Relaxed structures: P6422 TaSi2(10-10) on R-3m Bi(01-12)

2 cells of TaSi2(10-10) on 3 of Bi(01-12), with [1-210] along [01-1-1]; the film is strained by +3.6% and +0.5% in the plane and −0.7% along its normal. The learned potential PET-MAD placed the film on the substrate, for up to three pairs of terminations. DFT then relaxed up to 6 Å on each side of the interface, with the rest of the substrate held and the rest of the film rigid, and the same atoms of each slab alone.

The strained slab of P6422 TaSi2(10-10) alone (36 Si and 18 Ta atoms), relaxed in r2SCAN+rVV10:
54
Lattice="0 4.7916 0 -13.5711 0 0 0 0 24" pbc="T T F"
Ta -9.014 3.786 6.492
Ta -2.229 3.786 6.492
Si -11.239 0.085 6.851
Si -4.453 0.085 6.851
Si -6.789 2.697 6.85
Si -0.004 2.697 6.85
Si -9.014 1.39 7.492
Si -2.229 1.39 7.492
Ta -13.545 0.209 8.221
Ta -6.76 0.209 8.221
Ta -11.268 2.573 8.22
Ta -4.482 2.573 8.22
Si -9.014 3.788 9.066
Si -2.229 3.788 9.066
Si -11.26 0.128 9.596
Si -4.475 0.128 9.596
Si -13.553 2.655 9.595
Si -6.767 2.655 9.595
Ta -9.014 1.392 10.302
Ta -2.228 1.392 10.302
Si -13.521 0.146 10.914
Si -6.735 0.146 10.914
Si -11.292 2.64 10.913
Si -4.507 2.64 10.913
Si -9.014 3.788 11.622
Si -2.229 3.788 11.622
Ta -11.271 0.195 12.337
Ta -4.485 0.195 12.337
Ta -13.543 2.591 12.335
Ta -6.758 2.591 12.335
Si -9.012 1.392 13.09
Si -2.226 1.392 13.09
Si -13.557 0.245 13.697
Si -6.771 0.245 13.697
Si -11.252 2.54 13.693
Si -4.466 2.54 13.693
Ta -9.015 3.789 14.342
Ta -2.229 3.789 14.342
Si -11.313 0.265 14.948
Si -4.527 0.265 14.948
Si -13.497 2.523 14.948
Si -6.712 2.523 14.948
Si -9.014 1.388 15.733
Si -2.228 1.388 15.733
Ta -13.554 0.143 16.388
Ta -6.769 0.143 16.388
Ta -11.254 2.642 16.383
Ta -4.469 2.642 16.383
Si -9.013 3.786 17.064
Si -2.227 3.786 17.064
Si -11.076 0.343 17.462
Si -4.291 0.343 17.462
Si -6.938 2.44 17.457
Si -0.152 2.44 17.457

The interface (24 Bi, 36 Si and 18 Ta atoms), relaxed in r2SCAN+rVV10:
78
Lattice="0 4.7916 0 -13.5711 0 0 0 0 38.4" pbc="T T F"
Bi -11.318 0.256 7.643
Bi -6.794 0.256 7.643
Bi -2.271 0.256 7.643
Bi -9.057 3.027 7.58
Bi -4.533 3.027 7.58
Bi -0.009 3.027 7.58
Bi -11.317 0.551 10.694
Bi -6.793 0.551 10.694
Bi -2.27 0.551 10.694
Bi -9.055 2.61 10.657
Bi -4.531 2.61 10.657
Bi -0.007 2.61 10.657
Bi -13.566 2.955 13.831
Bi -2.279 0.148 13.867
Bi -11.263 0.169 14.044
Bi -9.013 2.924 13.998
Bi -4.588 2.934 14.007
Bi -6.837 0.181 14.074
Bi -2.321 0.537 17.063
Bi -13.529 2.495 17.052
Bi -4.402 2.735 17.136
Bi -11.455 0.296 17.163
Bi -6.65 0.618 17.721
Bi -9.197 2.404 17.736
Si -9.213 0.433 19.8
Si -2.431 0.438 19.779
Si -13.424 2.585 19.77
Si -6.631 2.584 19.8
Si -11.368 3.92 20.23
Si -4.482 3.889 20.225
Ta -6.777 0.253 20.938
Ta -9.07 2.765 20.935
Ta -0.039 0.265 21.021
Ta -2.239 2.758 21.022
Si -11.327 1.511 21.631
Si -4.522 1.507 21.631
Si -9.048 0.384 22.367
Si -2.283 0.384 22.386
Si -13.564 2.636 22.384
Si -6.802 2.635 22.367
Ta -11.307 3.907 23.03
Ta -4.541 3.904 23.029
Si -6.788 0.359 23.662
Si -0.004 0.357 23.665
Si -9.06 2.659 23.662
Si -2.272 2.663 23.665
Si -11.32 1.508 24.297
Si -4.529 1.511 24.296
Ta -9.061 0.311 25.061
Ta -2.275 0.311 25.061
Ta -6.788 2.707 25.063
Ta -0.002 2.707 25.063
Si -11.315 3.905 25.811
Si -4.529 3.905 25.811
Si -6.794 0.251 26.445
Si -0.008 0.251 26.445
Si -9.054 2.765 26.446
Si -2.269 2.765 26.446
Ta -11.318 1.508 27.079
Ta -4.532 1.508 27.079
Si -9.051 0.264 27.759
Si -2.265 0.264 27.759
Si -6.799 2.749 27.759
Si -0.013 2.749 27.759
Si -11.318 3.903 28.306
Si -4.533 3.903 28.306
Ta -6.787 0.308 29.136
Ta -0.002 0.308 29.136
Ta -9.063 2.708 29.142
Ta -2.278 2.708 29.142
Si -11.319 1.502 29.9
Si -4.534 1.502 29.9
Si -9.025 0.2 30.515
Si -2.24 0.2 30.515
Si -13.565 2.808 30.499
Si -6.78 2.808 30.499
Ta -11.294 3.898 30.866
Ta -4.509 3.898 30.866

The strained slab of P6422 TaSi2(10-10) alone (36 Si and 18 Ta atoms), relaxed in r2SCAN+rVV10:
54
Lattice="0 4.7916 0 -13.5711 0 0 0 0 24" pbc="T T F"
Si -9.287 0.432 6.455
Si -2.501 0.433 6.455
Si -13.348 2.583 6.456
Si -6.562 2.583 6.456
Si -11.318 3.905 6.941
Si -4.532 3.905 6.941
Ta -6.799 0.266 7.571
Ta -0.013 0.266 7.571
Ta -9.052 2.751 7.572
Ta -2.267 2.751 7.571
Si -11.319 1.508 8.284
Si -4.533 1.508 8.284
Si -9.061 0.368 8.969
Si -2.276 0.368 8.968
Si -6.791 2.648 8.969
Si -0.005 2.648 8.969
Ta -11.319 3.904 9.662
Ta -4.533 3.904 9.662
Si -6.786 0.359 10.252
Si -0.001 0.358 10.252
Si -9.066 2.656 10.252
Si -2.281 2.656 10.252
Si -11.319 1.508 10.917
Si -4.534 1.508 10.917
Ta -9.063 0.309 11.66
Ta -2.277 0.309 11.66
Ta -6.79 2.705 11.662
Ta -0.004 2.705 11.662
Si -11.317 3.903 12.411
Si -4.532 3.903 12.411
Si -6.796 0.249 13.044
Si -0.01 0.249 13.044
Si -9.056 2.763 13.045
Si -2.271 2.763 13.045
Ta -11.32 1.506 13.678
Ta -4.534 1.506 13.678
Si -9.053 0.262 14.359
Si -2.268 0.262 14.359
Si -6.801 2.747 14.358
Si -0.015 2.747 14.358
Si -11.32 3.901 14.905
Si -4.535 3.901 14.905
Ta -6.789 0.306 15.735
Ta -0.004 0.306 15.735
Ta -9.065 2.706 15.74
Ta -2.28 2.706 15.74
Si -11.321 1.5 16.499
Si -4.536 1.5 16.499
Si -9.027 0.198 17.114
Si -2.242 0.198 17.114
Si -13.568 2.806 17.098
Si -6.782 2.806 17.098
Ta -11.296 3.896 17.465
Ta -4.511 3.896 17.465
